Relaxed structures: R-3m PtCoO2(0001) on P-62m Pt2Ge(10-10)

7 cells of PtCoO2(0001) on 2 of Pt2Ge(10-10), with [5-4-10] along [0001]; the film is strained by +4.0% and −4.7% in the plane and +0.4% along its normal. The learned potential PET-MAD placed the film on the substrate, for up to three pairs of terminations. DFT then relaxed up to 6 Å on each side of the interface, with the rest of the substrate held and the rest of the film rigid, and the same atoms of each slab alone.

The interface (14 Co, 12 Ge, 28 O and 38 Pt atoms), relaxed in r2SCAN+rVV10:
92
Lattice="-7.0961 0 0 -3.548 -6.7115 0 0 0 35.84" pbc="T T F"
Pt -7.133 -5.206 7.023
Pt -3.584 -5.206 7.023
Ge -5.357 -0.318 7.004
Ge -1.81 -0.318 7.004
Pt -5.358 -2.89 7.361
Pt -1.81 -2.89 7.361
Pt -7.134 -0.991 8.7
Pt -3.586 -0.991 8.7
Ge -7.129 -3.506 8.974
Ge -3.581 -3.506 8.974
Pt -8.908 -5.425 9.153
Pt -5.36 -5.425 9.153
Pt -5.357 -2.473 10.604
Pt -1.809 -2.473 10.604
Ge -5.245 -0.127 11.034
Ge -1.697 -0.127 11.034
Pt -7.116 -4.649 11.241
Pt -3.567 -4.649 11.241
Pt -7.048 -1.275 12.521
Pt -3.553 -1.303 12.546
Ge -8.933 -3.545 12.764
Ge -5.371 -3.45 12.845
Pt -8.809 -5.884 13.294
Pt -5.321 -5.833 13.272
Pt -1.716 -2.023 14.541
Pt -5.344 -2.025 14.782
Ge -7.068 -0.066 14.808
Pt -7.088 -4.29 14.942
Pt -3.452 -4.26 14.897
Ge -3.506 -0.14 14.918
Pt -5.287 -5.822 16.458
Pt -8.858 -6.131 16.603
Ge -8.758 -3.618 16.668
Pt -3.378 -1.819 16.772
Pt -7.334 -1.484 16.8
Ge -5.375 -3.426 16.908
Pt -10.427 -6.419 18.924
Pt -8.462 -4.463 18.907
Pt -5.834 -5.438 18.969
Pt -3.852 -3.383 18.956
Pt -6.401 -2.617 18.996
Pt -1.805 -1.534 18.995
Pt -4.366 -0.574 18.965
O -10.437 -6.371 21.038
O -5.881 -5.412 21.068
O -8.404 -4.468 21.054
O -3.839 -3.522 21.069
O -6.379 -2.558 21.082
O -1.811 -1.581 21.057
O -4.355 -0.617 21.05
Co -7.427 -5.759 22.026
Co -2.861 -4.807 22.023
Co -5.396 -3.849 22.038
Co -7.935 -2.893 22.031
Co -3.372 -1.929 22.024
Co -5.908 -0.967 22.019
Co -1.344 -0.007 22.02
O -8.983 -6.109 23
O -4.417 -5.151 23.003
O -6.958 -4.187 23.007
O -2.396 -3.229 23.004
O -4.925 -2.263 23.003
O -7.462 -1.31 23
O -2.898 -0.352 23.002
Pt -8.975 -6.102 25.007
Pt -4.413 -5.144 25.007
Pt -6.947 -4.185 25.007
Pt -2.385 -3.226 25.007
Pt -4.919 -2.267 25.007
Pt -7.454 -1.309 25.007
Pt -2.892 -0.35 25.007
O -8.968 -6.102 26.979
O -4.406 -5.144 26.979
O -6.94 -4.185 26.979
O -2.378 -3.226 26.979
O -4.913 -2.267 26.979
O -7.447 -1.308 26.979
O -2.885 -0.35 26.979
Co -3.431 -6.445 27.986
Co -5.965 -5.486 27.986
Co -8.5 -4.528 27.986
Co -3.938 -3.569 27.986
Co -6.472 -2.61 27.986
Co -1.91 -1.651 27.986
Co -4.445 -0.692 27.986
O -7.511 -5.817 28.868
O -2.949 -4.858 28.868
O -5.484 -3.899 28.868
O -8.018 -2.941 28.868
O -3.456 -1.982 28.868
O -5.99 -1.023 28.868
O -1.429 -0.064 28.868

The slab of P-62m Pt2Ge(10-10) alone (12 Ge and 24 Pt atoms), relaxed in r2SCAN+rVV10:
36
Lattice="-7.0961 0 0 -3.548 -6.7115 0 0 0 23.04" pbc="T T F"
Pt -7.133 -5.206 6.617
Pt -3.584 -5.206 6.617
Ge -5.357 -0.318 6.598
Ge -1.81 -0.318 6.598
Pt -5.358 -2.89 6.955
Pt -1.81 -2.89 6.955
Pt -7.134 -0.991 8.294
Pt -3.586 -0.991 8.294
Ge -7.129 -3.506 8.568
Ge -3.581 -3.506 8.568
Pt -8.908 -5.425 8.747
Pt -5.36 -5.425 8.747
Pt -5.357 -2.473 10.198
Pt -1.809 -2.473 10.198
Ge -5.245 -0.127 10.628
Ge -1.697 -0.127 10.628
Pt -7.116 -4.649 10.835
Pt -3.567 -4.649 10.835
Pt -7.081 -1.279 12.124
Pt -3.534 -1.28 12.126
Ge -8.921 -3.518 12.374
Ge -5.369 -3.52 12.373
Pt -8.856 -5.857 12.888
Pt -5.317 -5.858 12.888
Pt -5.308 -2.079 14.232
Pt -1.759 -2.076 14.233
Ge -7.08 -0.188 14.46
Ge -3.534 -0.186 14.472
Pt -7.082 -4.319 14.692
Pt -3.533 -4.317 14.669
Pt -8.86 -6.205 16.038
Pt -5.296 -6.206 16.037
Ge -8.861 -3.679 16.423
Ge -5.301 -3.68 16.423
Pt -7.08 -1.891 16.381
Pt -3.534 -1.887 16.383

The strained slab of R-3m PtCoO2(0001) alone (14 Co, 28 O and 14 Pt atoms), relaxed in r2SCAN+rVV10:
56
Lattice="-7.0961 0 0 -3.548 -6.7115 0 0 0 23.04" pbc="T T F"
Pt -10.453 -6.422 6.594
Pt -5.891 -5.464 6.594
Pt -8.426 -4.505 6.594
Pt -3.864 -3.546 6.594
Pt -6.398 -2.587 6.595
Pt -1.837 -1.629 6.594
Pt -4.371 -0.669 6.595
O -10.415 -6.396 8.643
O -5.852 -5.438 8.643
O -8.387 -4.479 8.643
O -3.825 -3.52 8.643
O -6.359 -2.561 8.643
O -1.798 -1.602 8.643
O -4.331 -0.644 8.643
Co -7.408 -5.778 9.615
Co -2.846 -4.82 9.615
Co -5.381 -3.861 9.616
Co -7.915 -2.902 9.615
Co -3.353 -1.944 9.616
Co -5.888 -0.984 9.615
Co -1.326 -0.026 9.616
O -8.964 -6.119 10.594
O -4.402 -5.161 10.594
O -6.937 -4.202 10.594
O -2.374 -3.244 10.594
O -4.91 -2.284 10.594
O -7.443 -1.326 10.594
O -2.882 -0.367 10.594
Pt -8.957 -6.118 12.601
Pt -4.395 -5.159 12.601
Pt -6.93 -4.2 12.601
Pt -2.368 -3.241 12.601
Pt -4.902 -2.283 12.601
Pt -7.437 -1.324 12.601
Pt -2.875 -0.365 12.601
O -8.95 -6.118 14.572
O -4.389 -5.159 14.572
O -6.923 -4.2 14.572
O -2.361 -3.241 14.572
O -4.896 -2.282 14.572
O -7.43 -1.324 14.572
O -2.868 -0.365 14.572
Co -10.51 -6.46 15.579
Co -5.948 -5.502 15.579
Co -8.482 -4.543 15.579
Co -3.921 -3.584 15.579
Co -6.455 -2.625 15.579
Co -1.893 -1.667 15.579
Co -4.428 -0.708 15.579
O -7.494 -5.832 16.462
O -2.932 -4.873 16.462
O -5.466 -3.914 16.462
O -8.001 -2.956 16.462
O -3.439 -1.997 16.462
O -5.973 -1.038 16.462
O -1.411 -0.079 16.462
